Relaxed structures: P63/mcm Ti5Si3(10-10) on C2/m TaSb2(001)

2 cells of Ti5Si3(10-10) on 4 of TaSb2(001), with [1-210] along [010]; the film is strained by +0.4% and −1.3% in the plane and +0.5% along its normal. The learned potential PET-MAD placed the film on the substrate, for up to three pairs of terminations. DFT then relaxed up to 6 Å on each side of the interface, with the rest of the substrate held and the rest of the film rigid, and the same atoms of each slab alone.

The interface (32 Sb, 24 Si, 16 Ta and 40 Ti atoms), relaxed in r2SCAN+rVV10:
112
Lattice="-7.3437 0 0 0 -10.2447 0 0 0 40.32" pbc="T T F"
Sb -5.506 -9.776 7.375
Sb -1.835 -9.776 7.375
Sb -7.343 -4.654 7.375
Sb -3.671 -4.654 7.375
Sb -3.672 -7.613 8.033
Sb 0 -7.613 8.033
Sb -5.508 -2.49 8.033
Sb -1.836 -2.49 8.033
Ta -5.506 -8.592 10.052
Ta -1.834 -8.592 10.052
Ta -7.342 -3.47 10.052
Ta -3.67 -3.47 10.052
Sb -5.506 -5.673 10.566
Sb -1.834 -5.673 10.566
Sb -7.342 -0.55 10.566
Sb -3.67 -0.55 10.566
Sb -3.672 -7.899 12.201
Sb 0 -7.899 12.201
Sb -5.508 -2.777 12.201
Sb -1.836 -2.777 12.201
Ta -5.508 -10.092 12.761
Ta -1.836 -10.092 12.761
Ta -3.672 -4.97 12.761
Ta 0 -4.97 12.761
Sb -5.508 -5.861 14.743
Sb -1.836 -5.861 14.743
Sb -3.672 -0.739 14.743
Sb 0 -0.739 14.743
Sb -5.508 -8.605 15.242
Sb -1.836 -8.605 15.242
Sb -3.672 -3.483 15.242
Sb 0 -3.483 15.242
Ta -3.694 -9.513 17.226
Ta -0.042 -9.523 17.241
Ta -5.468 -4.422 17.247
Ta -1.836 -4.388 17.227
Sb -7.306 -6.587 17.656
Sb -5.571 -1.44 17.705
Sb -3.631 -6.592 17.766
Sb -1.864 -1.441 17.814
Sb -5.54 -8.774 19.348
Sb -1.938 -8.841 19.429
Sb -7.263 -3.612 19.384
Sb -3.64 -3.718 19.497
Ta -5.512 -5.859 19.848
Ta -1.653 -5.833 19.761
Ta -3.903 -0.943 19.885
Ta -7.329 -0.66 20.021
Ti -1.091 -2.547 21.746
Ti -0.956 -7.684 21.779
Ti -2.773 -10.157 21.918
Ti -3.094 -5.131 21.888
Ti -5.681 -3.763 21.899
Ti -5.557 -8.985 22.081
Ti -5.593 -1.212 22.272
Ti -5.673 -6.394 22.415
Si -0.607 -5.114 22.375
Si -3.39 -7.685 22.527
Si -3.454 -2.475 22.536
Si -0.427 -0.008 22.643
Si -7.05 -7.792 24.024
Si -7.068 -2.525 23.966
Si -4.21 -10.167 24.058
Si -4.281 -5.009 24.078
Ti -1.979 -6.376 24.349
Ti -1.986 -3.821 24.331
Ti -1.95 -8.944 24.394
Ti -1.975 -1.266 24.376
Ti -4.699 -7.609 24.927
Ti -6.649 -5.126 24.853
Ti -4.723 -2.491 24.928
Ti -6.543 -0.015 24.965
Ti -0.105 -7.669 26.537
Si -2.755 -7.645 26.529
Si -1.198 -5.104 26.517
Ti -0.104 -2.561 26.518
Si -2.754 -2.54 26.524
Si -1.184 0 26.535
Ti -3.827 -10.216 26.554
Ti -3.852 -5.08 26.555
Ti -6.57 -10.219 28.16
Ti -4.717 -7.669 28.165
Ti -6.57 -5.096 28.16
Ti -4.717 -2.547 28.165
Ti -1.971 -8.944 28.665
Ti -1.973 -6.382 28.666
Ti -1.971 -3.821 28.665
Ti -1.973 -1.26 28.666
Si -4.203 -10.224 29.071
Si -7.086 -7.661 29.069
Si -4.203 -5.102 29.071
Si -7.086 -2.539 29.069
Si -0.549 -10.224 30.443
Si -3.397 -7.667 30.446
Si -0.549 -5.102 30.443
Si -3.397 -2.544 30.446
Ti -5.646 -8.945 30.85
Ti -5.644 -6.384 30.845
Ti -5.646 -3.822 30.85
Ti -5.644 -1.262 30.845
Ti -2.912 -10.228 31.405
Ti -1.031 -7.663 31.403
Ti -2.912 -5.105 31.405
Ti -1.031 -2.541 31.403
Ti -0.131 -10.221 32.882
Ti -3.817 -7.665 32.882
Ti -0.131 -5.099 32.882
Ti -3.817 -2.543 32.882
Si -4.864 -10.23 33.003
Si -6.426 -7.657 33.004
Si -4.864 -5.108 33.003
Si -6.426 -2.535 33.004

The strained slab of P63/mcm Ti5Si3(10-10) alone (24 Si and 40 Ti atoms), relaxed in r2SCAN+rVV10:
64
Lattice="-7.3437 0 0 0 -10.2447 0 0 0 25.6" pbc="T T F"
Ti -3.007 -10.218 7.214
Ti -0.971 -7.66 7.214
Ti -3.007 -5.096 7.214
Ti -0.971 -2.538 7.214
Ti -5.661 -8.939 7.646
Ti -5.661 -6.378 7.644
Ti -5.661 -3.817 7.646
Ti -5.661 -1.256 7.644
Si -0.558 -10.221 7.878
Si -3.421 -7.658 7.877
Si -0.558 -5.098 7.878
Si -3.421 -2.535 7.877
Si -4.245 -10.22 9.424
Si -7.077 -7.658 9.423
Si -4.245 -5.098 9.424
Si -7.077 -2.535 9.423
Ti -1.989 -8.939 9.718
Ti -1.99 -6.378 9.719
Ti -1.989 -3.817 9.718
Ti -1.99 -1.256 9.719
Ti -6.603 -10.219 10.29
Ti -4.719 -7.658 10.29
Ti -6.603 -5.097 10.29
Ti -4.719 -2.536 10.29
Ti -3.842 -10.22 11.91
Si -1.208 -10.22 11.896
Si -2.77 -7.659 11.896
Ti -0.136 -7.658 11.909
Ti -3.842 -5.098 11.91
Si -1.208 -5.097 11.896
Si -2.77 -2.537 11.896
Ti -0.136 -2.536 11.909
Ti -6.586 -10.214 13.527
Ti -4.733 -7.665 13.531
Ti -6.586 -5.092 13.527
Ti -4.733 -2.543 13.531
Ti -1.987 -8.939 14.031
Ti -1.989 -6.378 14.033
Ti -1.987 -3.817 14.031
Ti -1.989 -1.255 14.033
Si -4.219 -10.22 14.437
Si -7.102 -7.657 14.435
Si -4.219 -5.098 14.437
Si -7.102 -2.534 14.435
Si -0.565 -10.22 15.809
Si -3.413 -7.662 15.812
Si -0.565 -5.097 15.809
Si -3.413 -2.54 15.812
Ti -5.662 -8.94 16.216
Ti -5.66 -6.38 16.211
Ti -5.662 -3.818 16.216
Ti -5.66 -1.257 16.211
Ti -2.928 -10.223 16.771
Ti -1.047 -7.659 16.769
Ti -2.928 -5.101 16.771
Ti -1.047 -2.537 16.769
Ti -0.147 -10.217 18.248
Ti -3.833 -7.661 18.248
Ti -0.147 -5.094 18.248
Ti -3.833 -2.538 18.248
Si -4.88 -10.225 18.369
Si -6.442 -7.652 18.37
Si -4.88 -5.103 18.369
Si -6.442 -2.53 18.37

The interface (32 Sb, 24 Si, 16 Ta and 40 Ti atoms), relaxed in r2SCAN+rVV10:
112
Lattice="-7.3437 0 0 0 -10.2447 0 0 0 40.32" pbc="T T F"
Sb -5.506 -9.776 7.241
Sb -1.835 -9.776 7.241
Sb -7.343 -4.654 7.241
Sb -3.671 -4.654 7.241
Sb -3.672 -7.613 7.899
Sb 0 -7.613 7.899
Sb -5.508 -2.49 7.899
Sb -1.836 -2.49 7.899
Ta -5.506 -8.592 9.918
Ta -1.834 -8.592 9.918
Ta -7.342 -3.47 9.918
Ta -3.67 -3.47 9.918
Sb -5.506 -5.673 10.432
Sb -1.834 -5.673 10.432
Sb -7.342 -0.55 10.432
Sb -3.67 -0.55 10.432
Sb -3.672 -7.899 12.067
Sb 0 -7.899 12.067
Sb -5.508 -2.777 12.067
Sb -1.836 -2.777 12.067
Ta -5.508 -10.092 12.627
Ta -1.836 -10.092 12.627
Ta -3.672 -4.97 12.627
Ta 0 -4.97 12.627
Sb -5.508 -5.861 14.609
Sb -1.836 -5.861 14.609
Sb -3.672 -0.739 14.609
Sb 0 -0.739 14.609
Sb -5.508 -8.605 15.108
Sb -1.836 -8.605 15.108
Sb -3.672 -3.483 15.108
Sb 0 -3.483 15.108
Ta -3.667 -9.522 17.145
Ta -0.007 -9.48 17.07
Ta -5.525 -4.384 17.09
Ta -1.805 -4.388 17.115
Sb -3.655 -6.559 17.524
Sb -5.513 -1.435 17.612
Sb -1.835 -1.432 17.571
Sb -0.005 -6.575 17.703
Sb -3.695 -3.526 19.097
Sb -1.827 -8.74 19.245
Sb -5.502 -8.866 19.324
Sb -0.024 -3.8 19.444
Ta -0.057 -0.752 19.63
Ta -5.306 -5.934 19.708
Ta -2.095 -5.783 19.814
Ta -3.545 -0.771 19.891
Si -4.023 -4.502 21.571
Si -1.329 -1.614 21.611
Si -3.986 -9.315 21.792
Ti -6.23 -2.783 21.849
Ti -6.221 -7.94 21.891
Si -1.182 -6.785 21.858
Ti -6.216 -0.319 22.037
Ti -1.567 -9.322 22.14
Ti -6.436 -5.357 22.058
Ti -3.604 -6.818 22.541
Ti -1.708 -4.218 22.53
Ti -3.578 -1.552 22.697
Si -7.165 -9.218 24.089
Si -5.556 -6.736 24.141
Ti -4.414 -4.17 24.113
Si -7.097 -4.031 24.136
Ti -0.905 -1.555 24.149
Ti -4.502 -9.296 24.216
Ti -0.869 -6.663 24.249
Si -5.608 -1.673 24.157
Ti -1.784 -9.252 25.747
Ti -3.628 -6.7 25.795
Ti -1.759 -4.12 25.763
Ti -3.644 -1.584 25.795
Ti -6.383 -7.982 26.297
Ti -6.37 -5.419 26.273
Ti -6.381 -2.853 26.323
Ti -6.384 -0.289 26.263
Si -4.142 -9.256 26.697
Si -1.27 -6.695 26.698
Si -4.142 -4.134 26.697
Si -1.27 -1.573 26.698
Si -0.469 -9.259 28.091
Si -4.941 -6.696 28.088
Si -0.469 -4.137 28.091
Si -4.941 -1.573 28.088
Ti -2.707 -7.976 28.481
Ti -2.705 -5.416 28.479
Ti -2.707 -2.854 28.481
Ti -2.705 -0.294 28.479
Ti -5.45 -9.26 28.996
Ti -7.303 -6.7 28.995
Ti -5.45 -4.138 28.996
Ti -7.303 -1.578 28.995
Si -3.502 -9.258 30.627
Ti -0.799 -9.257 30.589
Ti -4.612 -6.698 30.587
Si -1.908 -6.691 30.627
Si -3.502 -4.136 30.627
Ti -0.799 -4.134 30.589
Ti -4.612 -1.576 30.587
Si -1.908 -1.569 30.627
Ti -5.428 -9.248 32.293
Ti -7.325 -6.684 32.293
Ti -5.428 -4.125 32.293
Ti -7.325 -1.562 32.293
Ti -2.711 -7.971 32.759
Ti -2.705 -5.411 32.763
Ti -2.711 -2.848 32.759
Ti -2.705 -0.288 32.763
Si -0.492 -9.243 33.141
Si -4.922 -6.684 33.138
Si -0.492 -4.121 33.141
Si -4.922 -1.561 33.138

The strained slab of P63/mcm Ti5Si3(10-10) alone (24 Si and 40 Ti atoms), relaxed in r2SCAN+rVV10:
64
Lattice="-7.3437 0 0 0 -10.2447 0 0 0 25.6" pbc="T T F"
Si -4.147 -9.277 7.039
Si -1.251 -6.715 7.039
Si -4.147 -4.154 7.039
Si -1.251 -1.593 7.039
Ti -6.372 -7.997 7.405
Ti -6.37 -5.437 7.404
Ti -6.372 -2.875 7.405
Ti -6.37 -0.314 7.404
Ti -1.77 -9.277 7.928
Ti -3.627 -6.716 7.928
Ti -1.77 -4.155 7.928
Ti -3.627 -1.593 7.928
Si -7.168 -9.279 9.543
Si -5.573 -6.717 9.543
Si -7.168 -4.157 9.543
Si -5.573 -1.595 9.543
Ti -4.495 -9.279 9.589
Ti -0.901 -6.718 9.589
Ti -4.495 -4.156 9.589
Ti -0.901 -1.596 9.589
Ti -1.767 -9.278 11.191
Ti -3.63 -6.717 11.191
Ti -1.767 -4.156 11.191
Ti -3.63 -1.595 11.191
Ti -6.371 -7.998 11.694
Ti -6.37 -5.437 11.694
Ti -6.371 -2.876 11.694
Ti -6.37 -0.315 11.694
Si -4.134 -9.278 12.104
Si -1.263 -6.716 12.105
Si -4.134 -4.155 12.104
Si -1.263 -1.594 12.105
Si -0.462 -9.281 13.498
Si -4.934 -6.717 13.495
Si -0.462 -4.158 13.498
Si -4.934 -1.595 13.495
Ti -2.699 -7.997 13.888
Ti -2.698 -5.437 13.886
Ti -2.699 -2.875 13.888
Ti -2.698 -0.315 13.886
Ti -5.442 -9.281 14.402
Ti -7.296 -6.722 14.402
Ti -5.442 -4.159 14.402
Ti -7.296 -1.599 14.402
Si -3.494 -9.28 16.033
Ti -0.791 -9.278 15.996
Ti -4.604 -6.72 15.994
Si -1.901 -6.713 16.033
Si -3.494 -4.157 16.033
Ti -0.791 -4.156 15.996
Ti -4.604 -1.597 15.994
Si -1.901 -1.591 16.033
Ti -5.421 -9.269 17.7
Ti -7.317 -6.705 17.7
Ti -5.421 -4.147 17.7
Ti -7.317 -1.583 17.7
Ti -2.703 -7.992 18.166
Ti -2.697 -5.432 18.17
Ti -2.703 -2.87 18.166
Ti -2.697 -0.31 18.17
Si -0.485 -9.264 18.548
Si -4.915 -6.705 18.545
Si -0.485 -4.142 18.548
Si -4.915 -1.583 18.545

The interface (32 Sb, 24 Si, 16 Ta and 40 Ti atoms), relaxed in r2SCAN+rVV10:
112
Lattice="-7.3437 0 0 0 -10.2447 0 0 0 40.32" pbc="T T F"
Sb -5.506 -9.776 7.364
Sb -1.835 -9.776 7.364
Sb -7.343 -4.654 7.364
Sb -3.671 -4.654 7.364
Sb -3.672 -7.613 8.022
Sb 0 -7.613 8.022
Sb -5.508 -2.49 8.022
Sb -1.836 -2.49 8.022
Ta -5.506 -8.592 10.041
Ta -1.834 -8.592 10.041
Ta -7.342 -3.47 10.041
Ta -3.67 -3.47 10.041
Sb -5.506 -5.673 10.555
Sb -1.834 -5.673 10.555
Sb -7.342 -0.55 10.555
Sb -3.67 -0.55 10.555
Sb -3.672 -7.899 12.19
Sb 0 -7.899 12.19
Sb -5.508 -2.777 12.19
Sb -1.836 -2.777 12.19
Ta -5.508 -10.092 12.75
Ta -1.836 -10.092 12.75
Ta -3.672 -4.97 12.75
Ta 0 -4.97 12.75
Sb -5.508 -5.861 14.732
Sb -1.836 -5.861 14.732
Sb -3.672 -0.739 14.732
Sb 0 -0.739 14.732
Sb -5.508 -8.605 15.231
Sb -1.836 -8.605 15.231
Sb -3.672 -3.483 15.231
Sb 0 -3.483 15.231
Ta -3.683 -9.528 17.213
Ta -0.046 -9.53 17.226
Ta -5.505 -4.384 17.238
Ta -1.782 -4.4 17.22
Sb -3.587 -6.579 17.688
Sb -5.604 -1.471 17.734
Sb -0.006 -6.564 17.767
Sb -1.806 -1.482 17.808
Sb -5.555 -8.743 19.268
Sb -3.575 -3.727 19.309
Sb -1.884 -8.816 19.396
Sb -0.013 -3.743 19.604
Ta -3.8 -0.8 19.748
Ta -5.376 -5.918 19.787
Ta -1.817 -6.014 20
Ta -7.314 -0.605 19.995
Si -3.799 -7.011 21.726
Si -5.309 -10.087 21.773
Ti -6.531 -7.455 21.826
Ti -2.596 -9.721 21.925
Si -5.503 -4.811 22.004
Ti -2.915 -4.518 22
Ti -6.368 -2.226 22.007
Si -3.747 -1.938 21.993
Ti -7.287 -9.867 23.425
Ti -1.873 -7.175 23.441
Ti -0.077 -4.703 23.539
Ti -1.795 -2.092 23.539
Ti -4.575 -8.52 23.818
Ti -4.597 -3.391 23.971
Ti -4.6 -5.988 24.067
Ti -4.568 -0.81 24.108
Si -2.319 -9.726 24.423
Si -6.843 -7.316 24.376
Si -2.394 -4.641 24.473
Si -6.806 -2.152 24.469
Si -6.026 -9.745 25.779
Si -3.152 -7.294 25.777
Si -6.029 -4.643 25.802
Si -3.146 -2.165 25.814
Ti -0.911 -8.518 26.219
Ti -0.916 -5.967 26.175
Ti -0.916 -3.403 26.225
Ti -0.911 -0.836 26.192
Ti -3.652 -9.818 26.708
Ti -5.528 -7.225 26.695
Ti -3.679 -4.706 26.761
Ti -5.505 -2.096 26.751
Ti -6.38 -9.793 28.342
Si -1.694 -9.803 28.342
Ti -2.791 -7.256 28.342
Si -0.135 -7.242 28.341
Ti -6.38 -4.671 28.342
Si -1.694 -4.68 28.342
Ti -2.791 -2.134 28.342
Si -0.135 -2.12 28.341
Ti -3.65 -9.805 29.936
Ti -5.523 -7.24 29.934
Ti -3.65 -4.683 29.936
Ti -5.523 -2.118 29.934
Ti -0.915 -8.523 30.511
Ti -0.914 -5.962 30.511
Ti -0.915 -3.401 30.511
Ti -0.914 -0.84 30.511
Si -5.998 -9.8 30.824
Si -3.175 -7.24 30.825
Si -5.998 -4.678 30.824
Si -3.175 -2.118 30.825
Si -2.344 -9.802 32.356
Si -6.825 -7.243 32.352
Si -2.344 -4.68 32.356
Si -6.825 -2.121 32.352
Ti -4.586 -8.524 32.601
Ti -4.587 -5.96 32.597
Ti -4.586 -3.402 32.601
Ti -4.587 -0.837 32.597
Ti -7.253 -9.804 33.024
Ti -1.917 -7.239 33.023
Ti -7.253 -4.682 33.024
Ti -1.917 -2.117 33.023

The strained slab of P63/mcm Ti5Si3(10-10) alone (24 Si and 40 Ti atoms), relaxed in r2SCAN+rVV10:
64
Lattice="-7.3437 0 0 0 -10.2447 0 0 0 25.6" pbc="T T F"
Si -5.347 -9.921 7.198
Si -3.815 -7.173 7.199
Si -5.342 -4.799 7.2
Si -3.814 -2.057 7.199
Ti -2.741 -9.783 7.329
Ti -6.422 -7.313 7.33
Ti -2.735 -4.661 7.33
Ti -6.422 -2.192 7.33
Ti -7.309 -9.838 8.83
Ti -1.849 -7.26 8.83
Ti -7.309 -4.715 8.83
Ti -1.849 -2.139 8.83
Ti -4.579 -8.549 9.326
Ti -4.579 -3.426 9.328
Ti -4.58 -5.987 9.391
Ti -4.58 -0.865 9.389
Si -2.331 -9.82 9.779
Si -6.828 -7.279 9.779
Si -2.331 -4.698 9.779
Si -6.828 -2.157 9.779
Si -6.014 -9.812 11.151
Si -3.145 -7.283 11.151
Si -6.014 -4.69 11.151
Si -3.145 -2.16 11.151
Ti -0.907 -5.987 11.55
Ti -0.907 -0.865 11.549
Ti -0.908 -8.549 11.556
Ti -0.908 -3.426 11.556
Ti -3.656 -9.834 12.08
Ti -5.502 -7.263 12.08
Ti -3.656 -4.711 12.08
Ti -5.502 -2.14 12.08
Ti -6.373 -9.819 13.691
Si -1.687 -9.828 13.692
Ti -2.784 -7.282 13.691
Si -0.129 -7.267 13.69
Ti -6.373 -4.696 13.691
Si -1.687 -4.706 13.692
Ti -2.784 -2.159 13.691
Si -0.129 -2.145 13.69
Ti -3.643 -9.831 15.285
Ti -5.516 -7.265 15.284
Ti -3.643 -4.708 15.285
Ti -5.516 -2.143 15.284
Ti -0.908 -8.548 15.861
Ti -0.908 -5.988 15.86
Ti -0.908 -3.426 15.861
Ti -0.908 -0.865 15.86
Si -5.992 -9.826 16.174
Si -3.168 -7.266 16.174
Si -5.992 -4.703 16.174
Si -3.168 -2.143 16.174
Si -2.337 -9.828 17.706
Si -6.819 -7.268 17.702
Si -2.337 -4.705 17.706
Si -6.819 -2.146 17.702
Ti -4.58 -5.985 17.947
Ti -4.58 -0.863 17.947
Ti -4.58 -8.55 17.951
Ti -4.58 -3.427 17.951
Ti -7.247 -9.83 18.374
Ti -1.91 -7.265 18.372
Ti -7.247 -4.707 18.374
Ti -1.91 -2.142 18.372
